Relaxed crystal structures

Na2BeF4 (R-3), relaxed in r2SCAN+rVV10:
{"group": "R-3", "cell": {"a": 13.971, "c": 9.256}, "sites": [["Be", "18f", 0.1925, 0.9517, 0.7525], ["Na", "18f", 0.2166, 0.9688, 0.4213], ["Na", "18f", 0.1416, 0.9349, 0.1007], ["F", "18f", 0.2365, 0.0706, 0.6879], ["F", "18f", 0.2927, 0.9501, 0.8223], ["F", "18f", 0.1079, 0.9418, 0.8686], ["F", "18f", 0.1448, 0.8698, 0.6244]]}

Li2BeF4 (Cmcm), relaxed in r2SCAN+rVV10:
{"group": "Cmcm", "cell": {"a": 5.18, "b": 8.143, "c": 8.668}, "sites": [["Be", "4c", 0, 0.2322, 0.25], ["Li", "8f", 0, 0.11, 0.6074], ["F", "8f", 0, 0.1228, 0.3973], ["F", "8g", 0.2452, 0.3396, 0.25]]}

Li2BeF4 (I4/m), relaxed in r2SCAN+rVV10:
{"group": "I4/m", "cell": {"a": 9.548, "c": 8.343}, "sites": [["Be", "8h", 0.1669, 0.6209, 0], ["Li", "16i", 0.1537, 0.6265, 0.3479], ["F", "8h", 0.0116, 0.6665, 0], ["F", "8h", 0.2632, 0.7502, 0], ["F", "16i", 0.1888, 0.534, 0.1557]]}

Li2BeF4 (P-1), relaxed in r2SCAN+rVV10:
{"group": "P-1", "cell": {"a": 7.576, "b": 7.497, "c": 8.945, "alpha": 66.36, "beta": 68.07, "gamma": 70.82}, "sites": [["Be", "2i", 0.1319, 0.732, 0.0469], ["Be", "2i", 0.2337, 0.0938, 0.3985], ["Be", "2i", 0.5615, 0.6502, 0.2631], ["Li", "2i", 0.1327, 0.7337, 0.3797], ["Li", "2i", 0.0753, 0.7423, 0.7292], ["Li", "2i", 0.2538, 0.0629, 0.0557], ["Li", "2i", 0.2328, 0.0743, 0.7294], ["Li", "2i", 0.513, 0.6909, 0.9312], ["Li", "2i", 0.4874, 0.702, 0.5907], ["F", "2i", 0.2985, 0.5476, 0.0534], ["F", "2i", 0.2496, 0.9064, 0.9419], ["F", "2i", 0.0159, 0.7632, 0.2216], ["F", "2i", -0.0085, 0.7584, 0.9479], ["F", "2i", 0.4157, 0.1854, 0.3095], ["F", "2i", 1.0472, 0.2594, 0.4173], ["F", "2i", 0.2399, -0.0533, 0.581], ["F", "2i", 0.2074, -0.0097, 0.2904], ["F", "2i", 0.3689, 0.5756, 0.3599], ["F", "2i", 0.7119, 0.4528, 0.2713], ["F", "2i", 0.5913, 0.7691, 0.3559], ["F", "2i", 0.5621, 0.7843, 0.0771]]}

Li2BeF4 (Pnma), relaxed in r2SCAN+rVV10:
{"group": "Pbnm", "cell": {"a": 4.846, "b": 8.593, "c": 8.298}, "sites": [["Be", "4c", 0.9825, 0.1205, 0.25], ["Li", "8d", 0.9982, 0.2169, 0.6012], ["F", "4c", 0.2895, 0.1698, 0.25], ["F", "4c", 0.9577, 0.9425, 0.25], ["F", "8d", 0.8413, 0.1877, 0.4043]]}

Li2BeF4 (Pnma), relaxed in r2SCAN:
{"group": "Pbnm", "cell": {"a": 4.862, "b": 8.645, "c": 8.331}, "sites": [["Be", "4c", 0.9807, 0.1229, 0.25], ["Li", "8d", 0.9962, 0.2142, 0.6013], ["F", "4c", 0.2857, 0.1742, 0.25], ["F", "4c", 0.9606, 0.9454, 0.25], ["F", "8d", 0.8385, 0.1889, 0.4038]]}

Na2BeF4 (I4/m), relaxed in r2SCAN:
{"group": "I4/m", "cell": {"a": 10.496, "c": 9.575}, "sites": [["Be", "8h", 0.1554, 0.6333, 0], ["Na", "16i", 0.1547, 0.6295, 0.3455], ["F", "8h", 0.0194, 0.6905, 0], ["F", "8h", 0.2561, 0.741, 0], ["F", "16i", 0.1689, 0.5508, 0.1348]]}

Li2BeF4 (Ama2), relaxed in r2SCAN+rVV10:
{"group": "Ama2", "cell": {"a": 8.365, "b": 8.684, "c": 4.78}, "sites": [["Be", "4b", 0.25, 0.126, 0.994], ["Li", "8c", 0.6021, 0.2115, -0.0031], ["F", "4b", 0.25, 0.1683, 0.307], ["F", "4b", 0.25, 0.9494, -0.0239], ["F", "8c", 0.4015, 0.1964, 0.8511]]}

Na2BeF4 (Pnma), relaxed in r2SCAN+rVV10:
{"group": "Pnma", "cell": {"a": 6.77, "b": 5.462, "c": 8.676}, "sites": [["Na", "4c", -0.0008, 0.25, 0.2382], ["Na", "4c", 0.2728, 0.25, 0.9363], ["Be", "4c", 0.2596, 0.25, 0.602], ["F", "4c", 0.0858, 0.25, 0.4877], ["F", "4c", 0.4549, 0.25, 0.5143], ["F", "8d", 0.2465, 0.0198, 0.7081]]}
